Relaxed structures from a DFT study of interstitial Si at the 30° Shockley partial in Si (Fd-3m)

They can include metastable forms and reference structures, such as a clean host or a free molecule. Learned potentials proposed many of the starting structures, and made any amorphous part.

The defect in the perfect supercell (Si577), relaxed in r2SCAN:
577
Lattice="20.0042 -18.8602 0 20.0042 18.8602 0 0 0 15.3993" pbc="T T T"
Si 20.003 -16.502 0.001
Si 22.224 -15.717 0.002
Si 15.557 -13.359 0
Si 22.215 -13.359 0.006
Si 17.779 -12.573 0.001
Si 24.431 -12.567 0.02
Si 11.113 -10.216 0
Si 17.779 -10.216 0
Si 24.422 -10.209 0.007
Si 13.336 -9.431 0
Si 20.001 -9.429 0
Si 26.628 -9.398 0.011
Si 13.336 -7.074 0
Si 20.003 -7.072 0
Si 26.657 -7.049 0.007
Si 8.891 -6.288 0
Si 15.559 -6.288 0
Si 22.225 -6.285 0.001
Si 28.883 -6.27 0.019
Si 8.891 -3.931 0
Si 15.56 -3.931 0
Si 22.226 -3.928 0
Si 28.891 -3.916 0.006
Si 35.569 -3.92 0.001
Si 4.442 -3.15 0.001
Si 11.115 -3.147 0
Si 17.782 -3.144 0
Si 24.448 -3.14 0
Si 31.117 -3.139 0.002
Si 4.439 -0.795 0.001
Si 11.116 -0.79 -0.001
Si 17.782 -0.786 0
Si 24.448 -0.783 0
Si 31.117 -0.782 0.001
Si 37.787 -0.782 0.001
Si 0.001 0.001 0.001
Si 6.661 -0.014 -0.001
Si 13.339 -0.006 0.003
Si 20.004 0.001 0
Si 26.671 0.004 0.001
Si 33.341 0.003 0.001
Si 6.651 2.339 0.002
Si 13.341 2.351 0.002
Si 20.005 2.358 0
Si 26.671 2.361 0
Si 33.34 2.359 0.001
Si 15.562 3.141 0.001
Si 22.227 3.145 0
Si 28.894 3.145 0.001
Si 35.562 3.144 0.001
Si 15.567 5.498 0.003
Si 22.229 5.502 0.001
Si 28.895 5.502 0.001
Si 11.214 6.216 0.015
Si 17.787 6.286 0.003
Si 24.45 6.288 0.001
Si 31.117 6.287 0
Si 17.786 8.643 -0.001
Si 24.451 8.645 0
Si 20.007 9.43 0
Si 26.673 9.43 0
Si 13.348 11.81 0.002
Si 20.004 11.787 0.001
Si 26.673 11.787 0.001
Si 15.569 12.585 -0.001
Si 22.226 12.571 0.001
Si 22.224 14.927 0.001
Si 17.786 15.722 0.001
Si 8.845 5.415 0.079
Si 11.176 8.717 0.078
Si 18.891 -15.717 1.926
Si 18.885 -13.36 1.928
Si 25.54 -13.367 1.941
Si 14.446 -12.574 1.925
Si 21.105 -12.573 1.93
Si 14.447 -10.217 1.925
Si 21.104 -10.215 1.929
Si 27.807 -10.232 1.878
Si 10.002 -9.431 1.925
Si 16.669 -9.431 1.925
Si 23.323 -9.428 1.935
Si 10.002 -7.073 1.925
Si 16.67 -7.073 1.925
Si 23.335 -7.07 1.927
Si 30.006 -7.049 1.941
Si 12.225 -6.289 1.925
Si 18.892 -6.286 1.925
Si 25.554 -6.273 1.934
Si 32.233 -6.28 1.928
Si 5.557 -3.931 1.926
Si 12.226 -3.933 1.925
Si 18.892 -3.929 1.925
Si 25.557 -3.918 1.929
Si 32.231 -3.923 1.926
Si 7.78 -3.146 1.926
Si 14.449 -3.147 1.926
Si 21.115 -3.142 1.925
Si 27.779 -3.132 1.93
Si 34.454 -3.139 1.926
Si 1.11 -0.787 1.926
Si 7.779 -0.789 1.926
Si 14.45 -0.79 1.928
Si 21.115 -0.785 1.925
Si 27.781 -0.777 1.928
Si 34.452 -0.783 1.926
Si 3.332 -0.004 1.926
Si 10.008 -0.016 1.93
Si 16.671 -0.001 1.926
Si 23.337 0.002 1.925
Si 30.006 0.003 1.926
Si 36.675 0.001 1.926
Si 10.01 2.337 1.94
Si 3.33 2.353 1.926
Si 16.672 2.356 1.927
Si 23.338 2.36 1.925
Si 30.006 2.36 1.926
Si 36.673 2.358 1.926
Si 5.552 3.138 1.928
Si 12.232 3.121 1.935
Si 18.894 3.143 1.926
Si 25.56 3.146 1.925
Si 32.228 3.145 1.926
Si 18.898 5.501 1.928
Si 25.561 5.503 1.925
Si 32.228 5.502 1.925
Si 14.471 6.287 1.935
Si 21.119 6.288 1.926
Si 27.784 6.287 1.925
Si 14.468 8.644 1.939
Si 21.119 8.645 1.926
Si 27.784 8.644 1.925
Si 16.686 9.43 1.93
Si 23.34 9.431 1.925
Si 16.673 11.789 1.926
Si 23.339 11.788 1.926
Si 18.895 12.574 1.926
Si 25.561 12.572 1.926
Si 18.894 14.932 1.926
Si 21.116 15.716 1.926
Si 30.014 -9.398 1.964
Si 12.261 5.475 1.994
Si 7.753 6.268 1.963
Si 11.113 -10.216 3.85
Si 24.455 -10.213 3.847
Si 13.335 -9.432 3.849
Si 26.684 -9.439 3.817
Si 13.336 -7.075 3.849
Si 26.671 -7.078 3.847
Si 15.558 -6.288 3.85
Si 17.781 -3.144 3.85
Si 20.004 0.001 3.85
Si 22.227 3.146 3.85
Si 28.895 5.502 3.85
Si 31.116 6.287 3.85
Si 24.452 8.645 3.85
Si 26.674 9.43 3.85
Si 20.002 -16.503 3.851
Si 22.224 -15.717 3.851
Si 15.554 -13.36 3.851
Si 22.216 -13.359 3.855
Si 17.775 -12.574 3.852
Si 24.434 -12.571 3.859
Si 17.776 -10.217 3.852
Si 19.996 -9.429 3.853
Si 20.001 -7.072 3.85
Si 8.891 -6.289 3.85
Si 22.223 -6.284 3.851
Si 28.887 -6.273 3.859
Si 8.892 -3.932 3.851
Si 15.559 -3.932 3.851
Si 22.225 -3.927 3.85
Si 28.891 -3.918 3.855
Si 35.564 -3.928 3.851
Si 11.116 -3.152 3.853
Si 4.446 -3.144 3.851
Si 24.446 -3.136 3.853
Si 31.117 -3.14 3.851
Si 4.445 -0.787 3.851
Si 11.118 -0.797 3.855
Si 17.782 -0.786 3.85
Si 24.448 -0.78 3.852
Si 31.117 -0.783 3.851
Si 37.785 -0.786 3.851
Si -0.001 0 3.851
Si 6.668 -0.003 3.851
Si 13.34 -0.01 3.856
Si 26.67 0.007 3.852
Si 33.34 0.001 3.851
Si 13.341 2.346 3.86
Si 6.667 2.355 3.852
Si 20.005 2.358 3.851
Si 26.671 2.362 3.851
Si 33.339 2.358 3.851
Si 8.891 3.137 3.853
Si 15.561 3.142 3.852
Si 28.894 3.145 3.85
Si 35.561 3.143 3.851
Si 8.888 5.492 3.869
Si 15.572 5.501 3.86
Si 22.229 5.503 3.851
Si 11.106 6.292 3.876
Si 17.792 6.287 3.856
Si 24.451 6.289 3.85
Si 17.793 8.645 3.855
Si 11.12 8.65 3.869
Si 13.342 9.433 3.853
Si 20.013 9.431 3.853
Si 13.338 11.79 3.851
Si 20.007 11.788 3.851
Si 26.673 11.787 3.85
Si 15.561 12.575 3.851
Si 22.229 12.574 3.851
Si 22.228 14.931 3.851
Si 17.782 15.717 3.851
Si 18.89 -15.717 5.775
Si 18.886 -13.36 5.776
Si 25.558 -13.359 5.777
Si 14.443 -12.574 5.775
Si 21.106 -12.573 5.777
Si 14.443 -10.218 5.775
Si 21.114 -10.215 5.773
Si 27.78 -10.213 5.757
Si 10.003 -9.431 5.775
Si 16.664 -9.431 5.775
Si 23.338 -9.43 5.77
Si 30.003 -9.428 5.78
Si 10.003 -7.074 5.775
Si 16.669 -7.075 5.774
Si 23.337 -7.072 5.774
Si 30.004 -7.069 5.776
Si 12.226 -6.292 5.775
Si 18.89 -6.286 5.774
Si 25.56 -6.287 5.77
Si 32.228 -6.285 5.776
Si 5.558 -3.93 5.776
Si 12.228 -3.937 5.776
Si 18.892 -3.929 5.774
Si 25.559 -3.928 5.773
Si 32.228 -3.928 5.775
Si 7.78 -3.145 5.775
Si 14.449 -3.149 5.777
Si 21.113 -3.142 5.774
Si 27.779 -3.134 5.777
Si 34.451 -3.143 5.775
Si 1.111 -0.786 5.775
Si 7.78 -0.788 5.776
Si 14.451 -0.792 5.78
Si 21.115 -0.784 5.775
Si 27.78 -0.779 5.776
Si 34.451 -0.785 5.775
Si 3.334 0 5.775
Si 10.005 -0.006 5.776
Si 16.672 -0.001 5.776
Si 23.336 0.006 5.775
Si 30.005 0.002 5.775
Si 36.673 0 5.775
Si 3.333 2.357 5.775
Si 10.004 2.351 5.776
Si 16.672 2.356 5.777
Si 23.338 2.362 5.775
Si 30.005 2.359 5.775
Si 36.672 2.357 5.775
Si 5.556 3.144 5.776
Si 12.226 3.142 5.779
Si 18.895 3.143 5.776
Si 25.56 3.148 5.775
Si 32.227 3.144 5.775
Si 12.226 5.501 5.791
Si 18.9 5.501 5.78
Si 25.562 5.504 5.775
Si 32.226 5.501 5.775
Si 7.777 6.289 5.78
Si 14.449 6.287 5.779
Si 21.121 6.288 5.777
Si 27.785 6.288 5.775
Si 14.454 8.645 5.776
Si 21.124 8.645 5.776
Si 27.785 8.644 5.775
Si 16.677 9.431 5.776
Si 23.344 9.431 5.776
Si 16.672 11.788 5.776
Si 23.34 11.788 5.776
Si 18.895 12.574 5.776
Si 25.562 12.573 5.775
Si 18.894 14.931 5.775
Si 21.116 15.717 5.775
Si 20.002 -16.503 7.7
Si 22.224 -15.717 7.7
Si 15.553 -13.36 7.7
Si 22.22 -13.36 7.699
Si 17.773 -12.574 7.699
Si 24.442 -12.574 7.699
Si 11.112 -10.217 7.7
Si 17.776 -10.217 7.697
Si 24.448 -10.216 7.696
Si 13.335 -9.433 7.7
Si 19.997 -9.429 7.695
Si 26.671 -9.429 7.683
Si 13.337 -7.077 7.7
Si 20.002 -7.072 7.698
Si 26.671 -7.071 7.696
Si 8.892 -6.288 7.7
Si 15.559 -6.291 7.7
Si 22.224 -6.285 7.698
Si 28.892 -6.28 7.699
Si 8.892 -3.931 7.7
Si 15.561 -3.935 7.7
Si 22.225 -3.927 7.698
Si 28.892 -3.923 7.699
Si 35.563 -3.929 7.7
Si 11.116 -3.15 7.699
Si 4.446 -3.144 7.7
Si 17.782 -3.144 7.7
Si 24.446 -3.137 7.695
Si 31.116 -3.141 7.7
Si 4.446 -0.786 7.7
Si 11.118 -0.794 7.698
Si 17.783 -0.787 7.7
Si 24.447 -0.78 7.698
Si 31.116 -0.784 7.7
Si 37.785 -0.786 7.7
Si -0.001 0 7.7
Si 6.669 -0.001 7.7
Si 13.338 -0.001 7.701
Si 20.005 0 7.7
Si 26.669 0.008 7.699
Si 33.339 0.001 7.7
Si 6.669 2.357 7.7
Si 13.337 2.358 7.704
Si 20.006 2.358 7.7
Si 26.67 2.363 7.7
Si 33.339 2.358 7.7
Si 8.892 3.141 7.699
Si 15.56 3.143 7.7
Si 22.228 3.146 7.7
Si 28.894 3.145 7.7
Si 35.561 3.143 7.7
Si 8.894 5.5 7.694
Si 15.559 5.501 7.704
Si 22.233 5.503 7.7
Si 28.894 5.502 7.7
Si 11.117 6.285 7.717
Si 17.783 6.287 7.701
Si 24.453 6.289 7.7
Si 31.116 6.287 7.7
Si 11.116 8.642 7.694
Si 17.791 8.644 7.698
Si 24.454 8.645 7.7
Si 13.339 9.43 7.699
Si 20.012 9.431 7.699
Si 26.676 9.43 7.7
Si 13.337 11.788 7.7
Si 20.007 11.788 7.7
Si 26.674 11.787 7.7
Si 15.56 12.574 7.7
Si 22.229 12.574 7.7
Si 22.228 14.931 7.7
Si 17.782 15.717 7.7
Si 18.89 -15.717 9.624
Si 18.884 -13.36 9.622
Si 25.555 -13.361 9.622
Si 14.445 -12.574 9.626
Si 21.104 -12.573 9.62
Si 14.446 -10.217 9.625
Si 21.104 -10.216 9.619
Si 27.79 -10.22 9.599
Si 10.002 -9.431 9.625
Si 16.668 -9.431 9.624
Si 23.325 -9.429 9.614
Si 30.009 -9.421 9.606
Si 10.002 -7.074 9.625
Si 16.67 -7.074 9.625
Si 23.335 -7.07 9.622
Si 30.006 -7.066 9.622
Si 12.226 -6.291 9.624
Si 18.892 -6.287 9.624
Si 25.555 -6.274 9.614
Si 32.229 -6.283 9.624
Si 5.557 -3.93 9.625
Si 12.227 -3.935 9.623
Si 18.893 -3.929 9.624
Si 25.556 -3.918 9.619
Si 32.229 -3.926 9.624
Si 7.78 -3.145 9.625
Si 14.449 -3.149 9.623
Si 21.115 -3.142 9.624
Si 27.779 -3.132 9.62
Si 34.452 -3.142 9.625
Si 1.111 -0.786 9.625
Si 7.78 -0.788 9.624
Si 14.451 -0.793 9.622
Si 21.116 -0.785 9.625
Si 27.781 -0.777 9.623
Si 34.451 -0.785 9.625
Si 3.333 -0.001 9.625
Si 10.006 -0.01 9.62
Si 16.672 -0.002 9.624
Si 23.337 0.003 9.624
Si 30.005 0.003 9.624
Si 36.673 0 9.625
Si 10.01 2.344 9.616
Si 3.332 2.357 9.624
Si 16.673 2.356 9.623
Si 23.338 2.36 9.625
Si 30.006 2.36 9.625
Si 36.672 2.357 9.625
Si 5.554 3.142 9.624
Si 12.226 3.149 9.627
Si 18.895 3.143 9.624
Si 25.56 3.146 9.626
Si 32.228 3.145 9.625
Si 18.901 5.501 9.622
Si 25.562 5.503 9.626
Si 32.227 5.501 9.625
Si 7.772 6.281 9.606
Si 14.443 6.285 9.627
Si 21.121 6.288 9.623
Si 27.784 6.287 9.626
Si 14.463 8.642 9.616
Si 21.122 8.645 9.623
Si 27.785 8.644 9.626
Si 16.681 9.431 9.62
Si 23.343 9.431 9.624
Si 16.673 11.788 9.624
Si 23.34 11.788 9.625
Si 18.895 12.574 9.625
Si 25.562 12.573 9.625
Si 18.894 14.932 9.625
Si 21.116 15.717 9.625
Si 12.213 5.509 9.656
Si 20.002 -16.503 11.549
Si 22.224 -15.718 11.549
Si 22.211 -13.359 11.545
Si 17.778 -12.574 11.55
Si 24.429 -12.572 11.536
Si 17.778 -10.217 11.549
Si 24.425 -10.216 11.539
Si 13.336 -9.431 11.55
Si 19.999 -9.429 11.547
Si 26.634 -9.403 11.479
Si 13.337 -7.075 11.55
Si 20.002 -7.072 11.549
Si 26.664 -7.049 11.539
Si 8.891 -6.288 11.55
Si 15.559 -6.288 11.55
Si 22.224 -6.285 11.548
Si 28.886 -6.266 11.536
Si 8.891 -3.932 11.549
Si 15.56 -3.931 11.549
Si 22.226 -3.927 11.549
Si 28.889 -3.913 11.544
Si 35.565 -3.925 11.549
Si 11.116 -3.151 11.547
Si 4.445 -3.146 11.549
Si 17.782 -3.144 11.549
Si 24.447 -3.138 11.547
Si 31.117 -3.139 11.549
Si 4.443 -0.789 11.549
Si 11.118 -0.796 11.545
Si 17.782 -0.786 11.549
Si 24.448 -0.782 11.549
Si 31.117 -0.782 11.549
Si 37.786 -0.785 11.55
Si -0.001 0 11.549
Si 6.665 -0.005 11.549
Si 13.34 -0.01 11.545
Si 20.004 0.001 11.549
Si 26.671 0.004 11.55
Si 33.34 0.002 11.55
Si 13.342 2.344 11.54
Si 6.664 2.352 11.547
Si 20.005 2.358 11.55
Si 33.339 2.359 11.55
Si 8.891 3.121 11.534
Si 15.562 3.141 11.547
Si 22.227 3.145 11.55
Si 35.562 3.144 11.55
Si 8.883 5.471 11.51
Si 15.573 5.5 11.54
Si 22.228 5.502 11.55
Si 17.792 6.287 11.545
Si 17.792 8.644 11.545
Si 11.14 8.662 11.51
Si 13.358 9.438 11.534
Si 20.012 9.431 11.547
Si 13.34 11.794 11.547
Si 20.006 11.788 11.549
Si 26.673 11.787 11.55
Si 15.562 12.578 11.549
Si 22.228 12.573 11.55
Si 22.227 14.93 11.55
Si 17.783 15.719 11.55
Si 15.556 -13.36 11.55
Si 11.113 -10.216 11.55
Si 26.672 2.361 11.55
Si 28.894 3.145 11.55
Si 28.895 5.502 11.55
Si 11.091 6.303 11.595
Si 24.45 6.288 11.55
Si 31.117 6.287 11.55
Si 24.451 8.645 11.55
Si 26.673 9.43 11.55
Si 30.052 -9.346 13.396
Si 7.717 6.216 13.397
Si 18.893 -15.715 13.475
Si 18.89 -13.358 13.475
Si 25.483 -13.384 13.479
Si 14.446 -12.574 13.475
Si 21.111 -12.572 13.475
Si 14.446 -10.217 13.475
Si 21.109 -10.215 13.472
Si 27.683 -10.144 13.458
Si 10.002 -9.43 13.475
Si 16.668 -9.431 13.474
Si 23.33 -9.427 13.472
Si 10.002 -7.073 13.475
Si 16.67 -7.074 13.474
Si 23.335 -7.07 13.473
Si 30.004 -6.989 13.478
Si 12.225 -6.289 13.475
Si 18.892 -6.287 13.474
Si 25.555 -6.279 13.472
Si 32.245 -6.267 13.474
Si 5.556 -3.931 13.475
Si 12.226 -3.932 13.474
Si 18.893 -3.929 13.474
Si 25.558 -3.922 13.472
Si 32.236 -3.915 13.476
Si 7.779 -3.146 13.474
Si 14.448 -3.146 13.475
Si 21.115 -3.142 13.474
Si 27.781 -3.138 13.475
Si 34.458 -3.133 13.475
Si 1.107 -0.79 13.475
Si 7.779 -0.789 13.473
Si 14.449 -0.789 13.474
Si 21.115 -0.785 13.474
Si 27.782 -0.781 13.475
Si 34.455 -0.778 13.475
Si 3.328 -0.009 13.475
Si 10.006 -0.013 13.469
Si 16.671 -0.001 13.475
Si 23.337 0.003 13.474
Si 30.006 0.002 13.475
Si 36.677 0.004 13.475
Si 3.324 2.347 13.476
Si 10.014 2.341 13.455
Si 16.672 2.357 13.474
Si 23.338 2.36 13.475
Si 30.006 2.359 13.475
Si 36.675 2.36 13.475
Si 5.545 3.122 13.474
Si 12.24 3.12 13.467
Si 18.894 3.143 13.475
Si 25.56 3.146 13.475
Si 32.228 3.144 13.475
Si 12.268 5.47 13.462
Si 18.896 5.501 13.475
Si 25.561 5.503 13.475
Si 32.228 5.501 13.475
Si 14.474 6.28 13.467
Si 21.118 6.287 13.475
Si 27.784 6.288 13.475
Si 14.466 8.638 13.456
Si 21.118 8.645 13.475
Si 27.784 8.645 13.475
Si 16.682 9.43 13.469
Si 23.34 9.43 13.475
Si 16.672 11.788 13.473
Si 23.339 11.787 13.475
Si 18.894 12.573 13.474
Si 25.561 12.572 13.475
Si 18.892 14.93 13.475
Si 21.114 15.714 13.475
Si 9.444 7.467 14.442
Si 8.893 3.059 15.396
Si 13.415 9.456 15.396
